Relaxed point defects in Ge2CdLi4Se6Te (Cc)

Each is one defect in a periodic cell, named by the atoms that it adds and removes. Nearby atoms may have rearranged, and its site needn't be the most stable one. Unless it was free, the lattice is the bulk crystal's, which may come from another functional.

One Se vacancy (Cd4Ge8Li16Se23Te4, charge +2), loosely relaxed in r2SCAN:
55
Lattice="-9.0246 3.6223 -0.044 0.5911 0 -10.8168 -9.0246 -10.8668 -0.044" pbc="T T T"
Ge -8.432 -9.475 -10.817
Ge -8.386 -2.237 -10.794
Se -4.992 -6.246 -10.551
Se -5.191 1.056 -10.413
Ge -13.604 -4.869 -10.2
Ge -4.63 -1.167 -10.131
Se -10.312 -8.444 -9.821
Se -10.231 -1.202 -9.782
Se -15.566 -5.953 -9.268
Li -9.729 -6.121 -9.185
Se -6.552 -2.322 -9.182
Li -9.835 1.262 -9.198
Li -5.974 -4.811 -8.658
Se -11.982 -5.168 -8.494
Se -3.041 -1.501 -8.414
Li -6.19 2.237 -8.375
Cd -11.347 -2.708 -7.867
Cd -2.36 0.969 -7.767
Se -8.181 1.085 -7.329
Se -7.816 -6.047 -7.083
Li -7.089 -8.625 -6.87
Li -7.091 -1.093 -6.925
Se -13.344 -8.437 -6.687
Se -4.227 -4.751 -6.735
Li -12.678 -6.001 -6.214
Li -3.636 -2.246 -6.063
Te -9.289 -9.815 -5.927
Te -9.322 -2.485 -5.909
Ge -5.793 -6.057 -5.616
Ge -8.778 2.223 -5.411
Ge -8.836 -4.861 -5.232
Se -14.399 -4.588 -5.035
Se -5.514 -1.004 -5.003
Ge -5.002 1.242 -4.723
Se -10.671 -6.13 -4.543
Se -10.716 1.228 -4.458
Li -10.202 -8.535 -3.759
Se -6.863 -4.832 -3.818
Se -6.936 2.382 -3.796
Li -10.108 -1.063 -3.723
Li -15.647 -5.858 -3.122
Se -12.448 -9.316 -3.014
Li -6.415 -2.166 -2.949
Cd -2.585 -0.889 -2.371
Cd -11.28 -5.459 -2.065
Se -8.526 -8.242 -1.916
Se -8.442 -1.108 -1.921
Li -7.127 -6.248 -1.654
Li -7.341 1.11 -1.548
Se -13.678 -6.128 -1.317
Se -4.561 -2.383 -1.241
Li -12.914 -8.532 -0.632
Te -9.47 2.575 -0.585
Te -9.198 -4.762 -0.464
Li -12.799 -1.008 -0.418

One Se vacancy (Cd4Ge8Li16Se23Te4, charge -2), loosely relaxed in r2SCAN:
55
Lattice="-9.0246 3.6223 -0.044 0.5911 0 -10.8168 -9.0246 -10.8668 -0.044" pbc="T T T"
Ge -8.438 -9.492 -10.836
Se -5.163 -6.189 -10.41
Se -5.171 1.051 -10.395
Ge -13.67 -4.825 -10.165
Ge -4.653 -1.202 -10.076
Se -10.358 -8.432 -9.952
Se -10.315 -1.229 -9.873
Li -9.866 -5.982 -9.304
Se -15.669 -5.989 -9.229
Se -6.571 -2.363 -9.172
Li -9.887 1.155 -9.138
Se -12.084 -5.113 -8.391
Li -6.101 2.338 -8.367
Li -6.159 -5.017 -8.343
Se -3.023 -1.41 -8.345
Cd -2.205 1.056 -7.781
Cd -11.229 -2.656 -7.745
Se -8.199 -6.13 -7.453
Se -8.121 1.241 -7.322
Li -7.085 -8.241 -7.035
Li -7.255 -1.118 -6.903
Se -13.254 -8.402 -6.641
Se -4.235 -4.841 -6.627
Li -3.616 -2.405 -6.053
Li -12.672 -5.951 -6.006
Te -9.209 -9.64 -5.858
Te -9.205 -2.744 -5.861
Ge -8.745 2.354 -5.381
Ge -8.846 -5.376 -5.222
Se -14.565 -4.593 -5.108
Se -5.51 -1.007 -5.043
Ge -4.951 1.221 -4.708
Ge -4.862 -6.001 -4.637
Se -10.62 1.225 -4.463
Li -10.121 -1.24 -3.779
Se -6.858 2.425 -3.768
Li -10.326 -7.982 -3.687
Se -6.695 -4.83 -3.716
Cd -11.535 -5.178 -3.213
Se -12.363 -9.418 -3.02
Li -15.333 -5.808 -2.988
Se -12.217 -2.374 -3.031
Li -6.404 -2.303 -2.959
Cd -2.581 -1.01 -2.335
Se -8.414 -8.383 -1.977
Se -8.372 -1.081 -1.933
Li -7.377 -6.091 -1.519
Li -7.352 1.129 -1.515
Se -13.533 -5.993 -1.24
Se -4.543 -2.432 -1.161
Te -9.634 -4.68 -0.803
Li -12.842 -1.403 -0.767
Li -12.972 -8.422 -0.734
Te -9.497 2.529 -0.526
Ge -9.035 -2.324 -0.063

One Se vacancy (Cd4Ge8Li16Se23Te4, charge +1, atomic moments summing to 0.6 μB), loosely relaxed in r2SCAN:
55
Lattice="-9.0246 3.6223 -0.044 0.5911 0 -10.8168 -9.0246 -10.8668 -0.044" pbc="T T T"
Ge -8.429 -9.472 -10.822
Ge -8.385 -2.241 -10.799
Se -5.011 -6.262 -10.594
Se -5.2 1.058 -10.42
Ge -13.615 -4.87 -10.198
Ge -4.64 -1.165 -10.12
Se -10.301 -8.411 -9.837
Se -10.238 -1.215 -9.79
Se -15.577 -5.966 -9.268
Se -6.556 -2.33 -9.173
Li -9.848 1.231 -9.187
Li -9.702 -6.092 -9.069
Li -6.012 -4.884 -8.661
Se -12.001 -5.162 -8.488
Se -3.028 -1.456 -8.414
Li -6.148 2.273 -8.382
Cd -11.346 -2.7 -7.824
Cd -2.311 1.004 -7.767
Se -8.144 1.151 -7.357
Se -7.803 -6.108 -7.171
Li -7.021 -8.578 -6.851
Li -7.187 -1.1 -6.914
Se -4.23 -4.737 -6.799
Se -13.324 -8.439 -6.682
Li -12.676 -5.998 -6.188
Li -3.651 -2.31 -6.098
Te -9.251 -9.782 -5.912
Te -9.368 -2.474 -5.882
Ge -5.803 -6.02 -5.596
Ge -8.768 2.25 -5.424
Ge -8.793 -4.902 -5.21
Se -14.337 -4.569 -5.007
Se -5.52 -1.021 -5.041
Ge -4.996 1.216 -4.735
Se -10.742 -6.145 -4.517
Se -10.709 1.239 -4.488
Li -10.243 -8.506 -3.756
Se -6.925 2.37 -3.805
Se -6.754 -4.776 -3.726
Li -10.106 -1.054 -3.731
Li -15.594 -5.846 -3.156
Se -12.46 -9.366 -3.009
Li -6.438 -2.211 -2.997
Cd -2.593 -0.928 -2.376
Cd -11.302 -5.432 -2.085
Se -8.51 -8.284 -1.94
Se -8.434 -1.106 -1.923
Li -7.158 -6.24 -1.695
Li -7.359 1.118 -1.546
Se -13.685 -6.147 -1.299
Se -4.586 -2.384 -1.234
Li -12.914 -8.534 -0.635
Te -9.491 2.572 -0.568
Te -9.227 -4.769 -0.422
Li -12.825 -1.015 -0.407

One Se vacancy (Cd4Ge8Li16Se23Te4, charge -1, atomic moments summing to 0.5 μB), loosely relaxed in r2SCAN:
55
Lattice="-9.0246 3.6223 -0.044 0.5911 0 -10.8168 -9.0246 -10.8668 -0.044" pbc="T T T"
Ge -8.423 -2.297 -10.858
Ge -8.418 -9.492 -10.846
Se -5.157 -6.164 -10.376
Se -5.19 1.054 -10.431
Ge -13.66 -4.8 -10.192
Ge -4.655 -1.19 -10.106
Se -10.338 -8.438 -9.955
Se -10.315 -1.24 -9.888
Se -15.631 -5.984 -9.251
Li -9.824 -6.056 -9.182
Se -6.572 -2.363 -9.188
Li -9.886 1.158 -9.171
Se -12.042 -5.088 -8.458
Se -3.031 -1.43 -8.38
Li -6.105 2.32 -8.387
Li -6.264 -5.053 -8.29
Cd -2.203 1.024 -7.802
Cd -11.243 -2.633 -7.749
Se -8.124 1.215 -7.36
Se -8.273 -6.198 -7.245
Li -7.026 -8.287 -6.986
Li -7.21 -1.098 -6.935
Se -13.247 -8.425 -6.671
Se -4.287 -4.856 -6.643
Li -12.708 -5.974 -6.206
Li -3.63 -2.401 -6.084
Te -9.164 -9.672 -5.917
Te -9.198 -2.681 -5.89
Ge -8.747 2.324 -5.42
Ge -8.99 -5.273 -5.114
Se -14.459 -4.653 -5.075
Se -5.507 -1.017 -5.052
Ge -4.913 -6.019 -4.673
Ge -4.961 1.214 -4.735
Se -10.646 1.247 -4.495
Li -10.142 -1.172 -3.83
Se -6.87 2.399 -3.793
Li -10.21 -8.278 -3.719
Se -6.786 -4.893 -3.731
Se -12.382 -9.371 -3.039
Li -15.381 -5.875 -3.023
Li -6.416 -2.322 -2.986
Se -12.279 -2.221 -3.031
Cd -11.491 -4.809 -2.737
Cd -2.582 -0.974 -2.364
Se -8.383 -8.356 -1.969
Se -8.402 -1.135 -1.964
Li -7.37 1.082 -1.556
Li -7.282 -6.124 -1.523
Se -13.528 -5.982 -1.289
Se -4.551 -2.406 -1.198
Li -12.96 -8.435 -0.724
Li -12.878 -1.288 -0.724
Te -9.501 -4.73 -0.638
Te -9.485 2.533 -0.55

One Te vacancy (Cd4Ge8Li16Se24Te3, charge +2), loosely relaxed in r2SCAN:
55
Lattice="-9.0246 3.6223 -0.044 0.5911 0 -10.8168 -9.0246 -10.8668 -0.044" pbc="T T T"
Ge -8.395 -2.294 -10.812
Se -5.23 1.016 -10.428
Se -5.034 -6.232 -10.337
Ge -13.695 -4.935 -10.173
Ge -4.628 -1.194 -10.127
Se -10.366 -8.525 -9.91
Se -10.232 -1.156 -9.868
Se -15.65 -5.993 -9.264
Li -9.968 -6.19 -9.173
Se -6.557 -2.381 -9.193
Li -9.872 1.288 -9.192
Se -12.094 -5.17 -8.436
Cd -11.87 -2.574 -8.435
Se -3.069 -1.53 -8.379
Li -6.149 2.303 -8.407
Li -5.956 -4.838 -8.305
Cd -2.259 0.919 -7.767
Se -8.111 -5.86 -7.405
Se -8.171 1.233 -7.376
Li -7.097 -8.263 -7.064
Li -6.907 -0.835 -7.128
Se -13.305 -8.526 -6.711
Se -4.108 -4.802 -6.532
Li -12.677 -6.133 -6.175
Li -3.623 -2.258 -6.023
Te -9.208 -9.666 -5.929
Ge -8.718 2.353 -5.428
Ge -8.535 -5.586 -5.227
Se -14.493 -4.712 -5.146
Se -5.593 -1.049 -5.043
Ge -13.833 -2.534 -4.785
Ge -5 1.192 -4.737
Se -10.648 -5.878 -4.486
Se -10.641 1.309 -4.523
Se -6.798 -4.992 -3.777
Se -6.891 2.391 -3.802
Li -10.243 -8.434 -3.694
Li -10.223 -0.969 -3.647
Li -15.502 -5.898 -3.065
Se -12.452 -9.39 -3.031
Se -12.282 -2.257 -3.026
Li -6.345 -2.152 -2.913
Cd -2.564 -0.945 -2.37
Cd -11.575 -4.646 -2.137
Se -8.413 -1.207 -1.964
Se -8.412 -8.302 -1.939
Li -7.367 1.047 -1.584
Li -7.28 -6.148 -1.438
Se -13.64 -6.097 -1.291
Se -4.538 -2.422 -1.212
Li -12.961 -8.553 -0.689
Li -12.795 -1.188 -0.743
Te -9.468 2.518 -0.597
Te -9.416 -4.778 -0.418
Ge -9.05 -9.52 -0.065

One Te vacancy (Cd4Ge8Li16Se24Te3, charge -2), loosely relaxed in r2SCAN:
55
Lattice="-9.0246 3.6223 -0.044 0.5911 0 -10.8168 -9.0246 -10.8668 -0.044" pbc="T T T"
Ge -8.423 -2.349 -10.854
Ge -8.46 -9.483 -10.838
Se -5.178 -6.243 -10.495
Se -5.214 1.011 -10.451
Ge -13.659 -4.857 -10.191
Ge -4.65 -1.224 -10.105
Se -10.388 -8.422 -9.931
Se -10.237 -1.377 -9.738
Se -15.682 -5.938 -9.249
Se -6.541 -2.458 -9.205
Li -9.953 1.091 -9.204
Li -9.85 -6.024 -9.121
Se -12.119 -5.159 -8.452
Se -3.052 -1.429 -8.356
Li -6.187 2.35 -8.441
Li -5.941 -5.086 -8.286
Cd -2.288 1.058 -7.793
Se -8.176 -5.734 -7.353
Se -8.18 1.164 -7.376
Cd -10.803 -2.966 -7.282
Li -7.101 -1.055 -7.066
Li -7.16 -7.98 -6.916
Se -13.368 -8.473 -6.705
Se -4.002 -4.939 -6.598
Li -12.736 -5.98 -6.102
Li -3.676 -2.472 -6.081
Te -9.221 -9.693 -5.926
Ge -9.107 -4.301 -5.578
Ge -8.757 2.322 -5.443
Se -14.529 -4.579 -5.075
Se -5.605 -1.114 -5.052
Ge -5.024 1.138 -4.77
Se -10.731 -6.008 -4.648
Ge -4.862 -5.961 -4.616
Se -10.627 1.191 -4.522
Se -6.734 -4.799 -3.869
Li -10.279 -8.296 -3.755
Se -6.92 2.368 -3.811
Li -10.072 -1.184 -3.739
Li -15.454 -5.819 -3.078
Se -12.148 -2.224 -2.966
Se -3.418 1.39 -3.017
Li -6.327 -2.477 -2.93
Cd -11.548 -4.755 -2.521
Cd -2.58 -1.04 -2.371
Se -8.47 -8.383 -1.986
Se -8.31 -1.216 -1.959
Li -7.278 -6.107 -1.728
Li -7.414 1.06 -1.566
Se -13.638 -6.073 -1.33
Se -4.496 -2.493 -1.14
Li -12.963 -8.476 -0.739
Te -9.448 -4.811 -0.581
Li -12.775 -1.404 -0.626
Te -9.505 2.515 -0.525

One Te vacancy (Cd4Ge8Li16Se24Te3, charge +1, atomic moments summing to 0.6 μB), loosely relaxed in r2SCAN:
55
Lattice="-9.0246 3.6223 -0.044 0.5911 0 -10.8168 -9.0246 -10.8668 -0.044" pbc="T T T"
Ge -8.388 -2.333 -10.81
Se -5.227 1.022 -10.432
Se -5.013 -6.233 -10.316
Ge -13.673 -4.935 -10.186
Ge -4.628 -1.193 -10.12
Se -10.372 -8.5 -9.937
Se -10.214 -1.192 -9.831
Se -15.656 -5.974 -9.29
Se -6.538 -2.399 -9.186
Li -9.879 1.269 -9.207
Li -9.892 -6.197 -9.089
Se -12.104 -5.214 -8.433
Cd -11.866 -2.615 -8.377
Se -3.051 -1.484 -8.375
Li -6.136 2.328 -8.413
Li -5.971 -4.905 -8.235
Cd -2.241 0.97 -7.767
Se -8.144 -5.74 -7.378
Se -8.161 1.262 -7.388
Li -7.137 -8.093 -7.185
Li -6.981 -0.872 -7.12
Se -13.311 -8.512 -6.699
Se -4.076 -4.802 -6.503
Li -12.734 -6.087 -6.102
Li -3.634 -2.284 -6.042
Te -9.202 -9.636 -5.919
Ge -8.725 2.371 -5.433
Se -14.596 -4.601 -5.164
Ge -8.42 -6.165 -5.112
Se -5.613 -1.058 -5.057
Ge -5.012 1.178 -4.743
Ge -4.858 -6.061 -4.644
Se -10.705 -5.773 -4.556
Se -10.63 1.284 -4.534
Se -6.896 2.391 -3.805
Li -10.357 -8.246 -3.739
Se -6.776 -4.883 -3.75
Li -10.193 -1.027 -3.662
Li -15.496 -5.855 -3.091
Se -12.24 -2.273 -2.989
Se -3.431 1.432 -2.994
Li -6.355 -2.265 -2.937
Cd -2.568 -0.985 -2.377
Cd -11.492 -4.719 -2.244
Se -8.436 -8.277 -1.978
Se -8.389 -1.223 -1.949
Li -7.37 1.037 -1.585
Li -7.225 -6.1 -1.485
Se -13.635 -6.079 -1.319
Se -4.531 -2.438 -1.194
Li -12.975 -8.525 -0.718
Li -12.774 -1.229 -0.727
Te -9.465 2.535 -0.606
Te -9.416 -4.808 -0.41
Ge -9.05 -9.489 -0.092

One Te vacancy (Cd4Ge8Li16Se24Te3, charge -1, atomic moments summing to 0.6 μB), loosely relaxed in r2SCAN:
55
Lattice="-9.0246 3.6223 -0.044 0.5911 0 -10.8168 -9.0246 -10.8668 -0.044" pbc="T T T"
Ge -8.436 -9.478 -10.836
Ge -8.399 -2.396 -10.809
Se -5.162 -6.228 -10.49
Se -5.202 1.001 -10.444
Ge -13.668 -4.839 -10.193
Ge -4.624 -1.227 -10.107
Se -10.366 -8.454 -9.92
Se -10.214 -1.416 -9.66
Li -9.861 -6.062 -9.181
Se -15.658 -5.918 -9.226
Se -6.511 -2.465 -9.194
Li -9.943 1.094 -9.195
Se -12.122 -5.21 -8.447
Li -6.163 2.348 -8.439
Li -5.909 -5.058 -8.319
Se -3.048 -1.447 -8.346
Cd -2.283 1.031 -7.779
Se -8.15 -5.764 -7.43
Cd -10.923 -2.97 -7.413
Se -8.158 1.186 -7.386
Li -7.044 -1.001 -7.082
Li -7.197 -8.029 -6.938
Se -13.351 -8.476 -6.686
Se -3.982 -4.957 -6.596
Li -12.751 -5.982 -6.07
Li -3.66 -2.457 -6.067
Te -9.233 -9.702 -5.919
Ge -9.081 -4.382 -5.68
Ge -8.744 2.32 -5.444
Se -14.577 -4.567 -5.071
Se -5.597 -1.099 -5.039
Ge -5.012 1.147 -4.757
Se -10.678 -5.998 -4.654
Ge -4.928 -5.957 -4.644
Se -10.623 1.206 -4.517
Se -6.819 -4.732 -3.934
Li -10.269 -8.321 -3.752
Se -6.906 2.357 -3.809
Li -10.142 -1.14 -3.674
Li -15.464 -5.833 -3.053
Se -12.256 -2.212 -2.971
Se -3.413 1.401 -3.012
Li -6.335 -2.424 -2.908
Cd -11.566 -4.73 -2.527
Cd -2.565 -1.026 -2.368
Se -8.461 -8.354 -1.969
Se -8.359 -1.222 -1.914
Li -7.274 -6.083 -1.734
Li -7.408 1.052 -1.554
Se -13.624 -6.069 -1.301
Se -4.481 -2.497 -1.146
Li -12.953 -8.493 -0.728
Te -9.467 -4.823 -0.609
Li -12.753 -1.377 -0.583
Te -9.495 2.529 -0.531

One Li vacancy (Cd4Ge8Li15Se24Te4, charge -1), loosely relaxed in r2SCAN:
55
Lattice="-9.0246 3.6223 -0.044 0.5911 0 -10.8168 -9.0246 -10.8668 -0.044" pbc="T T T"
Ge -8.424 -9.453 -10.84
Se -5.262 -6.218 -10.462
Se -5.176 1.05 -10.441
Ge -13.674 -4.77 -10.17
Ge -4.67 -1.197 -10.132
Se -10.363 -1.26 -9.921
Se -10.339 -8.463 -9.843
Li -9.829 -6.02 -9.29
Se -15.589 -6.001 -9.247
Se -6.593 -2.345 -9.2
Li -9.897 1.14 -9.206
Se -12.038 -5.114 -8.467
Li -6.076 -4.994 -8.405
Se -3.059 -1.479 -8.399
Li -6.118 2.294 -8.398
Cd -11.302 -2.658 -7.82
Cd -2.263 0.973 -7.754
Se -8.115 -6.091 -7.397
Se -8.129 1.161 -7.371
Li -7.096 -8.329 -6.98
Li -7.102 -1.082 -6.951
Se -13.29 -8.469 -6.669
Se -4.254 -4.845 -6.611
Li -12.588 -6 -6.139
Li -3.607 -2.393 -6.067
Te -9.22 -9.756 -5.886
Te -9.2 -2.542 -5.928
Ge -8.687 -5.009 -5.425
Ge -8.723 2.269 -5.419
Se -14.482 -4.699 -5.116
Se -5.488 -1.051 -5.013
Ge -4.966 -6.078 -4.714
Ge -4.95 1.191 -4.71
Se -10.624 -6.039 -4.517
Se -10.624 1.202 -4.486
Se -6.908 -5.014 -3.761
Se -6.868 2.384 -3.801
Li -10.141 -8.385 -3.656
Li -10.199 -1.205 -3.733
Se -12.385 -9.402 -3.011
Li -15.475 -5.657 -2.96
Li -6.477 -2.384 -2.976
Se -12.391 -2.202 -3.012
Cd -11.499 -4.645 -2.355
Cd -2.574 -0.999 -2.36
Se -8.419 -1.119 -1.951
Se -8.44 -8.15 -1.819
Li -7.373 1.094 -1.556
Se -13.587 -6.014 -1.261
Se -4.573 -2.422 -1.217
Li -12.904 -8.447 -0.681
Te -9.259 -4.775 -0.666
Li -13 -1.302 -0.702
Te -9.477 2.56 -0.558
Ge -9.044 -2.313 -0.048

One Cd vacancy (Cd3Ge8Li16Se24Te4, charge -2), loosely relaxed in r2SCAN:
55
Lattice="-9.0246 3.6223 -0.044 0.5911 0 -10.8168 -9.0246 -10.8668 -0.044" pbc="T T T"
Ge -8.436 -9.524 -10.827
Se -5.206 -6.257 -10.452
Se -5.168 1.063 -10.471
Ge -13.614 -4.858 -10.149
Ge -4.648 -1.183 -10.126
Se -10.292 -8.379 -9.899
Se -10.258 -1.274 -9.807
Se -15.611 -6.022 -9.282
Se -6.564 -2.333 -9.226
Li -9.912 1.099 -9.17
Li -9.856 -5.915 -9.113
Se -12.121 -5.189 -8.444
Se -3.034 -1.392 -8.39
Li -6.063 2.307 -8.402
Li -6.03 -5.036 -8.309
Cd -2.264 1.077 -7.795
Se -8.082 1.186 -7.386
Se -8.086 -6.146 -7.318
Li -6.99 -8.336 -6.954
Li -7.296 -1.174 -6.901
Se -13.272 -8.387 -6.639
Se -4.206 -4.832 -6.591
Te -9.46 -2.634 -6.15
Li -12.589 -5.845 -6.087
Li -3.636 -2.435 -6.104
Te -9.187 -9.733 -5.933
Ge -8.728 2.281 -5.453
Ge -8.733 -4.912 -5.435
Se -5.504 -1.053 -5.084
Se -14.487 -4.601 -5.017
Ge -4.965 1.18 -4.751
Ge -4.937 -5.948 -4.718
Se -10.609 -6.047 -4.461
Se -10.614 1.194 -4.525
Li -10.139 -1.28 -3.879
Se -6.879 2.37 -3.81
Li -10.223 -8.42 -3.737
Se -6.905 -4.879 -3.742
Li -15.423 -5.864 -3.034
Li -6.401 -2.346 -3.019
Se -12.378 -2.09 -2.972
Se -3.384 1.405 -2.982
Cd -11.581 -4.564 -2.443
Cd -2.583 -1.06 -2.389
Se -8.432 -8.427 -1.968
Se -8.361 -1.141 -2.035
Li -7.406 1.093 -1.563
Li -7.411 -6.185 -1.541
Se -13.581 -6.031 -1.312
Se -4.56 -2.452 -1.192
Li -12.888 -8.432 -0.701
Te -9.48 -4.682 -0.563
Li -12.833 -1.297 -0.561
Te -9.539 2.505 -0.525
Ge -9.035 -2.189 -0.057

One Cd vacancy (Cd3Ge8Li16Se24Te4, charge -1, atomic moments summing to 0.6 μB), loosely relaxed in r2SCAN:
55
Lattice="-9.0246 3.6223 -0.044 0.5911 0 -10.8168 -9.0246 -10.8668 -0.044" pbc="T T T"
Ge -8.458 -9.535 -10.838
Ge -8.417 -2.285 -10.811
Se -5.186 1.015 -10.471
Se -5.189 -6.278 -10.444
Ge -13.621 -4.887 -10.155
Ge -4.593 -1.21 -10.144
Se -10.319 -8.418 -9.9
Se -10.18 -1.416 -9.574
Se -15.63 -6.012 -9.291
Se -6.481 -2.432 -9.258
Li -9.897 -5.979 -9.186
Li -9.907 1.07 -9.158
Se -12.132 -5.278 -8.452
Se -3.028 -1.427 -8.373
Li -6.053 2.338 -8.422
Li -5.895 -5.05 -8.312
Cd -2.268 1.049 -7.783
Se -8.07 -6.012 -7.417
Se -8.08 1.231 -7.4
Li -7.051 -1.042 -7.122
Li -7.066 -8.278 -7.004
Se -13.283 -8.409 -6.635
Se -4.075 -4.905 -6.576
Li -12.707 -5.849 -6.113
Te -9.2 -2.444 -6.064
Li -3.691 -2.447 -6.099
Te -9.203 -9.709 -5.927
Ge -8.713 -4.924 -5.476
Ge -8.723 2.308 -5.452
Se -5.572 -1.053 -5.063
Se -14.584 -4.578 -5.029
Ge -4.946 -5.957 -4.729
Ge -4.99 1.187 -4.738
Se -10.648 -5.939 -4.551
Se -10.637 1.239 -4.556
Li -10.259 -8.352 -3.76
Se -6.925 -4.811 -3.791
Li -10.289 -1.18 -3.799
Se -6.901 2.371 -3.794
Li -15.468 -5.874 -3.028
Se -3.395 1.41 -2.986
Li -6.409 -2.277 -2.94
Se -12.449 -2.112 -2.931
Cd -11.611 -4.571 -2.415
Cd -2.556 -1.037 -2.392
Se -8.469 -8.417 -1.975
Se -8.464 -1.15 -1.974
Li -7.366 -6.202 -1.562
Li -7.415 1.07 -1.561
Se -13.605 -6.052 -1.327
Se -4.504 -2.488 -1.197
Li -12.914 -8.457 -0.699
Te -9.475 -4.743 -0.589
Te -9.538 2.491 -0.533
Li -12.788 -1.329 -0.438

One Ge vacancy (Cd4Ge7Li16Se24Te4, charge -4), loosely relaxed in r2SCAN:
55
Lattice="-9.0246 3.6223 -0.044 0.5911 0 -10.8168 -9.0246 -10.8668 -0.044" pbc="T T T"
Ge -8.376 -2.325 -10.839
Se -5.186 -6.353 -10.646
Se -5.123 1.099 -10.447
Ge -13.683 -4.941 -10.258
Ge -4.611 -1.157 -10.062
Se -10.267 -8.447 -9.962
Se -10.237 -1.245 -9.862
Se -15.646 -5.977 -9.24
Se -6.55 -2.306 -9.156
Li -9.899 1.113 -9.089
Li -9.816 -6.021 -9.042
Li -6.329 -5.13 -8.655
Se -12.139 -5.168 -8.454
Li -6.091 2.348 -8.399
Se -2.984 -1.343 -8.333
Cd -11.08 -9.812 -7.76
Cd -11.549 -2.604 -7.826
Se -8.057 1.152 -7.354
Se -8.222 -6.288 -7.121
Se -4.44 -4.704 -7.112
Li -7.217 -1.176 -6.881
Se -13.252 -8.571 -6.669
Li -12.715 -6.1 -6.069
Li -3.614 -2.631 -6.135
Te -8.886 -9.671 -5.994
Te -9.393 -2.552 -5.988
Li -5.785 -6.209 -5.631
Ge -8.735 2.313 -5.44
Ge -8.838 -4.966 -5.279
Se -14.565 -4.966 -5.005
Se -5.471 -1.184 -5.038
Ge -4.933 1.054 -4.739
Se -10.579 1.123 -4.53
Se -10.785 -5.935 -4.333
Li -10.203 -8.352 -3.864
Se -6.981 -4.862 -3.853
Se -6.865 2.189 -3.782
Li -10.176 -1.31 -3.626
Cd -12.693 -4.109 -3.38
Se -12.498 -1.606 -3.062
Li -15.367 -6.135 -3.046
Li -6.39 -2.553 -2.958
Se -3.295 1.305 -3.025
Cd -2.589 -1.202 -2.386
Se -8.375 -8.548 -2.058
Se -8.285 -1.212 -1.96
Li -7.486 -6.158 -1.732
Li -7.383 1.018 -1.498
Se -13.471 -6.082 -1.315
Se -4.543 -2.497 -1.081
Li -12.846 -8.495 -0.784
Li -12.749 -1.429 -0.674
Te -9.511 2.449 -0.497
Te -9.519 -4.738 -0.45
Ge -8.96 -9.557 -0.057

One Ge vacancy (Cd4Ge7Li16Se24Te4, charge -3, atomic moments summing to 0.6 μB), loosely relaxed in r2SCAN:
55
Lattice="-9.0246 3.6223 -0.044 0.5911 0 -10.8168 -9.0246 -10.8668 -0.044" pbc="T T T"
Ge -8.37 -9.479 -10.847
Ge -8.452 -2.371 -10.849
Se -5.14 -6.2 -10.489
Se -5.141 1.056 -10.481
Ge -13.691 -4.843 -10.196
Ge -4.631 -1.2 -10.145
Se -10.305 -8.447 -9.921
Se -10.31 -1.205 -9.924
Se -15.654 -5.89 -9.195
Se -6.538 -2.377 -9.214
Li -9.856 1.14 -9.166
Li -9.785 -6.032 -9.005
Se -12.127 -5.096 -8.42
Se -3.008 -1.449 -8.422
Li -6.129 2.364 -8.439
Li -6.113 -5.13 -8.306
Cd -11.407 -2.571 -7.826
Cd -2.094 0.958 -7.739
Se -8.068 1.119 -7.387
Se -8.097 -6.263 -7.117
Li -7.078 -1.149 -6.96
Se -13.265 -8.623 -6.736
Se -4.212 -4.861 -6.482
Li -12.74 -6.163 -6.153
Li -3.556 -2.49 -6.141
Te -8.926 -9.727 -6.031
Te -9.218 -2.541 -6.037
Ge -8.717 2.28 -5.466
Li -5.933 -6.411 -5.405
Ge -8.794 -4.963 -5.285
Se -14.616 -5.164 -5.004
Se -5.435 -1.171 -5.046
Ge -4.928 1.076 -4.76
Se -10.768 -5.99 -4.474
Se -10.584 1.165 -4.53
Li -10.149 -8.368 -3.869
Li -10.127 -1.288 -3.764
Se -6.886 2.151 -3.798
Se -7.045 -4.884 -3.735
Cd -12.695 -4.349 -3.423
Se -12.501 -1.779 -3.396
Se -12.332 -9.467 -3.086
Li -15.473 -6.165 -2.978
Li -6.493 -2.489 -3.025
Cd -2.55 -1.073 -2.412
Se -8.376 -8.42 -2.001
Se -8.38 -1.197 -1.941
Li -7.558 -6.055 -1.53
Li -7.408 1.007 -1.513
Se -13.54 -6.011 -1.272
Se -4.556 -2.436 -1.232
Li -12.811 -1.343 -0.869
Li -12.868 -8.453 -0.772
Te -9.73 -4.726 -0.511
Te -9.481 2.529 -0.528

One interstitial Se atom (Cd4Ge8Li16Se25Te4, charge -2), loosely relaxed in r2SCAN:
57
Lattice="-9.0246 3.6223 -0.044 0.5911 0 -10.8168 -9.0246 -10.8668 -0.044" pbc="T T T"
Se -5.493 0.919 -10.428
Se -4.796 -6.157 -10.221
Ge -4.744 -1.257 -10.157
Se -11.017 -8.365 -10.149
Ge -13.205 -4.815 -9.976
Se -10.169 -1.019 -9.953
Se -7.513 -8.025 -9.723
Li -9.481 -6.375 -9.357
Se -6.61 -2.497 -9.237
Li -9.887 1.364 -9.159
Se -14.225 -6.463 -8.632
Se -11.257 -4.775 -8.608
Se -3.142 -1.46 -8.409
Li -6.075 -5.071 -8.343
Li -6.202 2.102 -8.317
Cd -2.399 1.061 -7.924
Cd -11.143 -2.334 -7.78
Se -8.243 1.048 -7.294
Li -6.873 -8.551 -7.23
Se -8.05 -6.153 -7.217
Li -7.027 -1.134 -6.998
Li -12.593 -5.804 -6.671
Se -13.368 -8.55 -6.575
Se -4.265 -4.751 -6.578
Te -9.213 -9.743 -6.157
Li -3.625 -2.333 -6.031
Te -9.091 -2.455 -5.834
Ge -8.726 -4.966 -5.356
Ge -8.799 2.313 -5.426
Se -14.402 -4.655 -5.143
Se -5.555 -1.147 -4.969
Ge -4.974 -6.029 -4.701
Se -10.803 -5.887 -4.706
Ge -5.039 1.094 -4.651
Se -1.678 -2.297 -4.367
Li -10.594 -8.352 -4.135
Se -6.97 2.406 -3.803
Se -6.915 -5.028 -3.657
Li -10.197 -1.086 -3.748
Li -15.691 -5.64 -3.122
Li -6.46 -2.481 -2.975
Se -12.371 -2.086 -3.035
Se -3.537 1.471 -2.865
Cd -11.647 -4.606 -2.545
Se -8.913 -8.241 -2.33
Cd -2.57 -0.916 -2.227
Se -8.358 -1.154 -2.026
Li -7.593 1.137 -1.604
Se -13.724 -5.775 -1.363
Se -4.566 -2.44 -1.228
Li -7.378 -6.693 -0.943
Li -13.553 -8.277 -0.827
Te -9.419 -4.693 -0.796
Li -12.765 -1.195 -0.696
Te -9.496 2.773 -0.428
Ge -9.555 -9.127 -0.256
Ge -9.013 -2.275 -0.099
